Relaxed surfaces of NdIr3B2 (P6/mmm)

Miller indices refer to the conventional cell with roughly a = 5.5 Å, c = 3.1 Å. A slab's termination, or an adsorbate's site, needn't be the most stable one. Unless it was free, the lattice is the bulk crystal's, which may come from another functional.

A (10-11) slab with O added as an adsorbate (16 B, 24 Ir, 8 Nd and 1 O atoms), relaxed in RPBE with the first 25 atoms held:
49
Lattice="6.3931 0 0 1.5793 9.9964 0 0 0 26.1212" pbc="T T F"
Ir 3.939 8.053 6.97
B 5.794 8.927 7.084
B 2.088 4.042 7.199
Nd 1.414 0.855 7.546
Nd 5.65 5.596 7.518
Ir 7.618 8.276 7.925
Ir 4.774 0.812 8.006
Ir 2.528 5.84 8.011
Ir 3.734 3.236 8.097
B 5.756 2.725 8.58
B 3.26 7.79 8.852
Ir 1.181 3.64 9.116
Ir 5.268 8.684 9.328
B 7.287 9.626 9.541
B 3.258 4.659 9.664
Nd 7.145 6.517 10.447
Nd 3.099 1.497 10.506
Ir 6.391 1.538 10.46
Ir 5.221 4.044 10.491
Ir 3.998 6.549 10.531
Ir 2.788 9.058 10.541
B 0.798 3.398 11.342
B 4.755 8.489 11.404
Ir 2.722 4.37 11.784
Ir 6.753 9.429 11.837
B 4.72 5.309 12.209
B 0.685 0.389 12.285
Ir 5.47 7.234 13.032
Ir 6.686 4.749 13.07
Ir 4.257 9.74 13.136
Ir 1.51 2.272 13.175
Nd 4.803 2.331 13.175
Nd 2.333 7.265 13.259
B 6.215 9.115 13.983
B 2.194 4.154 14.081
Ir 4.181 5.114 14.276
Ir 0.269 0.129 14.386
B 6.217 6.084 14.74
B 2.171 1.044 14.943
Ir 4.168 0.508 15.546
Ir 3.117 2.959 15.62
Ir 1.761 5.438 15.704
Ir 6.89 8 15.662
Nd 6.561 2.532 16.383
B 3.637 4.877 16.49
Nd 3.489 8.57 16.466
Ir 5.486 5.738 16.575
B 7.346 9.792 16.781
O 0.319 0.206 17.644

A (10-11) slab with O2H added as an adsorbate (16 B, 1 H, 24 Ir, 8 Nd and 2 O atoms), relaxed in RPBE with the first 25 atoms held:
51
Lattice="6.3931 0 0 1.5793 9.9964 0 0 0 26.1212" pbc="T T F"
Ir 3.939 8.053 6.97
B 5.794 8.927 7.084
B 2.088 4.042 7.199
Nd 1.414 0.855 7.546
Nd 5.65 5.596 7.518
Ir 7.618 8.276 7.925
Ir 4.774 0.812 8.006
Ir 2.528 5.84 8.011
Ir 3.734 3.236 8.097
B 5.756 2.725 8.58
B 3.26 7.79 8.852
Ir 1.181 3.64 9.116
Ir 5.268 8.684 9.328
B 7.287 9.626 9.541
B 3.258 4.659 9.664
Nd 7.145 6.517 10.447
Nd 3.099 1.497 10.506
Ir 6.391 1.538 10.46
Ir 5.221 4.044 10.491
Ir 3.998 6.549 10.531
Ir 2.788 9.058 10.541
B 0.798 3.398 11.342
B 4.755 8.489 11.404
Ir 2.722 4.37 11.784
Ir 6.753 9.429 11.837
B 4.698 5.306 12.204
B 0.696 0.393 12.262
Ir 6.676 4.752 13.042
Ir 5.475 7.232 13.041
Ir 4.243 9.755 13.114
Ir 1.493 2.264 13.163
Nd 4.826 2.345 13.154
Nd 2.36 7.286 13.287
B 6.198 9.095 13.929
B 2.147 4.159 14.061
Ir 4.155 5.097 14.264
Ir 0.244 0.122 14.451
B 6.136 5.981 14.747
B 2.094 1.053 14.929
Ir 4.082 0.544 15.464
Ir 3.085 2.956 15.59
Ir 6.81 7.915 15.606
Ir 1.721 5.418 15.681
B 7.222 9.698 16.415
Nd 6.62 2.544 16.473
B 3.569 4.859 16.502
Ir 5.424 5.685 16.593
Nd 3.481 8.774 16.705
O 1.043 0.648 17.942
H 2.975 1.114 17.881
O 2.45 0.529 18.501

A (10-11) slab with O2H added as an adsorbate (16 B, 1 H, 24 Ir, 8 Nd and 2 O atoms), relaxed in RPBE with the first 25 atoms held:
51
Lattice="6.3931 0 0 1.5793 9.9964 0 0 0 26.1212" pbc="T T F"
Ir 3.939 8.053 6.97
B 5.794 8.927 7.084
B 2.088 4.042 7.199
Nd 1.414 0.855 7.546
Nd 5.65 5.596 7.518
Ir 7.618 8.276 7.925
Ir 4.774 0.812 8.006
Ir 2.528 5.84 8.011
Ir 3.734 3.236 8.097
B 5.756 2.725 8.58
B 3.26 7.79 8.852
Ir 1.181 3.64 9.116
Ir 5.268 8.684 9.328
B 7.287 9.626 9.541
B 3.258 4.659 9.664
Nd 7.145 6.517 10.447
Nd 3.099 1.497 10.506
Ir 6.391 1.538 10.46
Ir 5.221 4.044 10.491
Ir 3.998 6.549 10.531
Ir 2.788 9.058 10.541
B 0.798 3.398 11.342
B 4.755 8.489 11.404
Ir 2.722 4.37 11.784
Ir 6.753 9.429 11.837
B 4.704 5.304 12.202
B 0.682 0.381 12.263
Ir 6.66 4.75 13.043
Ir 5.484 7.218 13.043
Ir 1.48 2.25 13.122
Ir 4.231 9.757 13.087
Nd 4.821 2.355 13.157
Nd 2.407 7.302 13.299
B 6.182 9.098 13.898
B 2.164 4.115 13.998
Ir 4.154 5.103 14.296
Ir 0.244 0.158 14.463
B 6.039 6.001 14.897
B 2.059 1.029 14.955
Ir 4.052 0.501 15.438
Ir 6.888 7.926 15.497
Ir 3.013 2.909 15.551
Ir 1.598 5.331 15.573
B 3.533 4.734 16.441
B 7.211 9.704 16.386
Nd 6.521 2.544 16.492
Ir 5.1 5.915 16.751
Nd 3.566 8.952 16.984
O 4.732 7.287 18.007
O 0.953 0.897 18.104
H 0.424 0.73 18.902

A (10-11) slab with O2H added as an adsorbate (16 B, 1 H, 24 Ir, 8 Nd and 2 O atoms), relaxed in RPBE with the first 25 atoms held:
51
Lattice="6.3931 0 0 1.5793 9.9964 0 0 0 26.1212" pbc="T T F"
Ir 3.939 8.053 6.97
B 5.794 8.927 7.084
B 2.088 4.042 7.199
Nd 1.414 0.855 7.546
Nd 5.65 5.596 7.518
Ir 7.618 8.276 7.925
Ir 4.774 0.812 8.006
Ir 2.528 5.84 8.011
Ir 3.734 3.236 8.097
B 5.756 2.725 8.58
B 3.26 7.79 8.852
Ir 1.181 3.64 9.116
Ir 5.268 8.684 9.328
B 7.287 9.626 9.541
B 3.258 4.659 9.664
Nd 7.145 6.517 10.447
Nd 3.099 1.497 10.506
Ir 6.391 1.538 10.46
Ir 5.221 4.044 10.491
Ir 3.998 6.549 10.531
Ir 2.788 9.058 10.541
B 0.798 3.398 11.342
B 4.755 8.489 11.404
Ir 2.722 4.37 11.784
Ir 6.753 9.429 11.837
B 4.713 5.308 12.201
B 0.672 0.374 12.305
Ir 6.679 4.753 13.047
Ir 5.461 7.232 13.021
Ir 4.264 9.741 13.136
Ir 1.528 2.251 13.153
Nd 4.849 2.318 13.24
Nd 2.339 7.284 13.234
B 2.178 4.132 14.045
B 6.196 9.141 13.98
Ir 4.148 5.11 14.252
Ir 0.286 0.095 14.409
B 6.142 6.042 14.748
B 2.118 1.034 14.994
Ir 4.145 0.491 15.577
Ir 3.072 2.934 15.586
Ir 1.717 5.446 15.629
Ir 6.846 7.948 15.591
B 3.551 4.855 16.466
Nd 3.496 8.46 16.479
Ir 5.402 5.699 16.575
B 7.331 9.677 16.772
Nd 6.509 2.573 16.858
O 1.894 9.918 17.667
O 6.542 2.962 18.939
H 6.547 2.62 19.843

A (10-11) slab (16 B, 24 Ir and 8 Nd atoms), relaxed in RPBE with the first 25 atoms held:
48
Lattice="6.3931 0 0 1.5793 9.9964 0 0 0 26.1212" pbc="T T F"
Ir 3.939 8.053 6.97
B 5.794 8.927 7.084
B 2.088 4.042 7.199
Nd 1.414 0.855 7.546
Nd 5.65 5.596 7.518
Ir 7.618 8.276 7.925
Ir 4.774 0.812 8.006
Ir 2.528 5.84 8.011
Ir 3.734 3.236 8.097
B 5.756 2.725 8.58
B 3.26 7.79 8.852
Ir 1.181 3.64 9.116
Ir 5.268 8.684 9.328
B 7.287 9.626 9.541
B 3.258 4.659 9.664
Nd 7.145 6.517 10.447
Nd 3.099 1.497 10.506
Ir 6.391 1.538 10.46
Ir 5.221 4.044 10.491
Ir 3.998 6.549 10.531
Ir 2.788 9.058 10.541
B 0.798 3.398 11.342
B 4.755 8.489 11.404
Ir 2.722 4.37 11.784
Ir 6.753 9.429 11.837
B 4.72 5.313 12.216
B 0.706 0.409 12.275
Nd 4.796 2.306 13.117
Ir 6.686 4.741 13.079
Ir 5.477 7.249 13.089
Ir 4.254 9.755 13.131
Ir 1.505 2.265 13.165
Nd 2.329 7.282 13.175
B 6.216 9.141 13.957
B 2.186 4.174 14.079
Ir 4.205 5.113 14.294
Ir 0.317 0.16 14.499
B 6.212 6.008 14.766
B 2.139 1.077 15.037
Ir 4.161 0.567 15.526
Ir 3.115 2.989 15.619
Ir 6.945 7.958 15.612
Ir 1.847 5.517 15.695
Nd 6.48 2.938 16.081
Nd 3.822 8.201 16.106
B 7.388 9.758 16.419
B 3.672 4.879 16.535
Ir 5.531 5.745 16.647
